Relaxed crystal structures

Sc2HfN (R-3m), relaxed in r2SCAN:
{"group": "R-3m", "cell": {"a": 3.172, "c": 24.075}, "sites": [["Sc", "6c", 0, 0, 0.2191], ["Hf", "3a", 0, 0, 0], ["N", "3b", 0, 0, 0.5]]}

Sc2HfN (C2221), relaxed in r2SCAN:
{"group": "C222_1", "cell": {"a": 5.594, "b": 9.694, "c": 5.248}, "sites": [["Hf", "4a", 0.3598, 0, 0], ["Sc", "8c", 0.8254, 0.1719, 0.0055], ["N", "4b", 0, 0.3323, 0.25]]}

Sc2HfN (P63/mmc), relaxed in r2SCAN:
{"group": "P6_3/mmc", "cell": {"a": 3.219, "c": 31.573}, "sites": [["Sc", "2a", 0, 0, 0], ["N", "4f", "2/3", "1/3", 0.0418], ["Hf", "4f", "1/3", "2/3", 0.0814], ["Sc", "4e", 0, 0, 0.1648], ["Sc", "2c", "1/3", "2/3", 0.25]]}

Sc2HfN (P3m1), relaxed in r2SCAN:
{"group": "P3m1", "cell": {"a": 3.204, "c": 154.849}, "sites": [["Sc", "1a", 0, 0, 0.0002], ["Sc", "1b", "1/3", "2/3", 0.0168], ["Sc", "1c", "2/3", "1/3", 0.0334], ["Sc", "1a", 0, 0, 0.05], ["Sc", "1b", "1/3", "2/3", 0.0667], ["Sc", "1c", "2/3", "1/3", 0.0834], ["Sc", "1a", 0, 0, 0.1001], ["Sc", "1b", "1/3", "2/3", 0.1168], ["Sc", "1c", "2/3", "1/3", 0.1335], ["Sc", "1a", 0, 0, 0.1502], ["Sc", "1b", "1/3", "2/3", 0.1669], ["Sc", "1c", "2/3", "1/3", 0.1836], ["Sc", "1a", 0, 0, 0.2004], ["Sc", "1b", "1/3", "2/3", 0.2171], ["Sc", "1c", "2/3", "1/3", 0.2338], ["Sc", "1a", 0, 0, 0.2505], ["Sc", "1b", "1/3", "2/3", 0.2672], ["Sc", "1c", "2/3", "1/3", 0.2839], ["Sc", "1a", 0, 0, 0.3005], ["Sc", "1b", "1/3", "2/3", 0.3171], ["Sc", "1c", "2/3", "1/3", 0.3337], ["N", "1c", "2/3", "1/3", 0.0078], ["N", "1a", 0, 0, 0.0246], ["N", "1b", "1/3", "2/3", 0.0414], ["N", "1c", "2/3", "1/3", 0.0582], ["N", "1a", 0, 0, 0.0749], ["N", "1b", "1/3", "2/3", 0.0917], ["N", "1c", "2/3", "1/3", 0.1084], ["N", "1a", 0, 0, 0.1251], ["N", "1b", "1/3", "2/3", 0.1418], ["N", "1c", "2/3", "1/3", 0.1586], ["N", "1a", 0, 0, 0.1753], ["N", "1b", "1/3", "2/3", 0.192], ["N", "1c", "2/3", "1/3", 0.2088], ["N", "1a", 0, 0, 0.2255], ["N", "1b", "1/3", "2/3", 0.2422], ["N", "1c", "2/3", "1/3", 0.259], ["N", "1a", 0, 0, 0.2757], ["N", "1b", "1/3", "2/3", 0.2925], ["N", "1c", "2/3", "1/3", 0.3092], ["N", "1a", 0, 0, 0.3261], ["Hf", "1b", "1/3", "2/3", 0.3516], ["Hf", "1b", "1/3", "2/3", 0.3847], ["Hf", "1b", "1/3", "2/3", 0.4178], ["Hf", "1b", "1/3", "2/3", 0.451], ["Hf", "1b", "1/3", "2/3", 0.4842], ["Hf", "1b", "1/3", "2/3", 0.5174], ["Hf", "1b", "1/3", "2/3", 0.5506], ["Hf", "1b", "1/3", "2/3", 0.5838], ["Hf", "1b", "1/3", "2/3", 0.617], ["Hf", "1b", "1/3", "2/3", 0.6503], ["Hf", "1b", "1/3", "2/3", 0.6837], ["Hf", "1b", "1/3", "2/3", 0.7169], ["Hf", "1b", "1/3", "2/3", 0.7501], ["Hf", "1b", "1/3", "2/3", 0.7833], ["Hf", "1b", "1/3", "2/3", 0.8165], ["Hf", "1b", "1/3", "2/3", 0.8497], ["Hf", "1b", "1/3", "2/3", 0.8829], ["Hf", "1b", "1/3", "2/3", 0.916], ["Hf", "1b", "1/3", "2/3", 0.9492], ["Hf", "1b", "1/3", "2/3", 0.9822], ["Sc", "1c", "2/3", "1/3", 0.368], ["Sc", "1c", "2/3", "1/3", 0.4012], ["Sc", "1c", "2/3", "1/3", 0.4344], ["Sc", "1c", "2/3", "1/3", 0.4676], ["Sc", "1c", "2/3", "1/3", 0.5008], ["Sc", "1c", "2/3", "1/3", 0.534], ["Sc", "1c", "2/3", "1/3", 0.5672], ["Sc", "1c", "2/3", "1/3", 0.6004], ["Sc", "1c", "2/3", "1/3", 0.6336], ["Sc", "1a", 0, 0, 0.6671], ["Sc", "1a", 0, 0, 0.7003], ["Sc", "1a", 0, 0, 0.7335], ["Sc", "1a", 0, 0, 0.7667], ["Sc", "1a", 0, 0, 0.7999], ["Sc", "1a", 0, 0, 0.8331], ["Sc", "1a", 0, 0, 0.8663], ["Sc", "1a", 0, 0, 0.8995], ["Sc", "1a", 0, 0, 0.9327], ["Sc", "1a", 0, 0, 0.9659]]}

Sc2HfN (C2/m), relaxed in r2SCAN:
{"group": "C2/m", "cell": {"a": 5.564, "b": 9.631, "c": 46.48, "beta": 89.95}, "sites": [["N", "4g", 0, 0.333, 0], ["Sc", "4i", 0.3493, 0, 0.0294], ["Sc", "8j", 0.3256, 0.3257, 0.0284], ["N", "4i", 0.6676, 0, 0.0558], ["N", "8j", 0.6675, 0.3335, 0.0558], ["Sc", "4i", 0.9855, 0, 0.0826], ["Sc", "8j", 0.0093, 0.3252, 0.0836], ["N", "8j", 0.3347, 0.3332, 0.1117], ["Sc", "4i", 0.6837, 0, 0.1406], ["Sc", "8j", 0.6602, 0.3258, 0.1405], ["N", "4i", 0.0014, 0, 0.1678], ["N", "8j", 0.0013, 0.3334, 0.1679], ["Sc", "4i", 0.3329, 0, 0.1938], ["Sc", "8j", 0.3353, 0.3325, 0.1949], ["Sc", "4i", 0.6659, 0, 0.2536], ["Hf", "8j", 0.669, 0.3339, 0.2551], ["Sc", "4i", 0.3397, 0, 0.3086], ["Hf", "8j", 0.3331, 0.3353, 0.3074], ["Hf", "4i", 0.6767, 0, 0.3639], ["Sc", "8j", 0.667, 0.3303, 0.3634], ["Sc", "4i", 0.3366, 0, 0.4186], ["Hf", "8j", 0.3348, 0.3335, 0.4184], ["Sc", "4i", 0.6733, 0, 0.4737], ["Hf", "8j", 0.6623, 0.3295, 0.4722]]}

Sc2HfN (C2/m), relaxed in r2SCAN:
{"group": "C2/m", "cell": {"a": 5.658, "b": 9.618, "c": 5.659, "beta": 111.85}, "sites": [["N", "4g", 0, 0.1624, 0], ["Hf", "4i", 0.2373, 0, 0.2522], ["Sc", "8j", 0.2491, 0.1729, 0.7674]]}

Sc2HfN (P63/mmc), relaxed in r2SCAN:
{"group": "P6_3/mmc", "cell": {"a": 3.203, "c": 31.169}, "sites": [["Sc", "2a", 0, 0, 0], ["N", "4f", "2/3", "1/3", 0.0427], ["Sc", "4f", "1/3", "2/3", 0.0806], ["Hf", "4f", "2/3", "1/3", 0.1693], ["Sc", "2c", "1/3", "2/3", 0.25]]}

Sc2HfN (R-3m), relaxed in r2SCAN:
{"group": "R-3m", "cell": {"a": 3.21, "c": 186.828}, "sites": [["Sc", "3a", 0, 0, 0], ["Sc", "3b", 0, 0, 0.5], ["Sc", "6c", 0, 0, 0.0412], ["Sc", "6c", 0, 0, 0.1813], ["Sc", "6c", 0, 0, 0.2631], ["Sc", "6c", 0, 0, 0.3058], ["Sc", "6c", 0, 0, 0.3471], ["Sc", "6c", 0, 0, 0.3882], ["Sc", "6c", 0, 0, 0.4177], ["Hf", "6c", 0, 0, 0.2084], ["Hf", "6c", 0, 0, 0.2353], ["Hf", "6c", 0, 0, 0.4448], ["Hf", "6c", 0, 0, 0.4715], ["N", "6c", 0, 0, 0.0208], ["N", "6c", 0, 0, 0.2845], ["N", "6c", 0, 0, 0.3264], ["N", "6c", 0, 0, 0.3681]]}
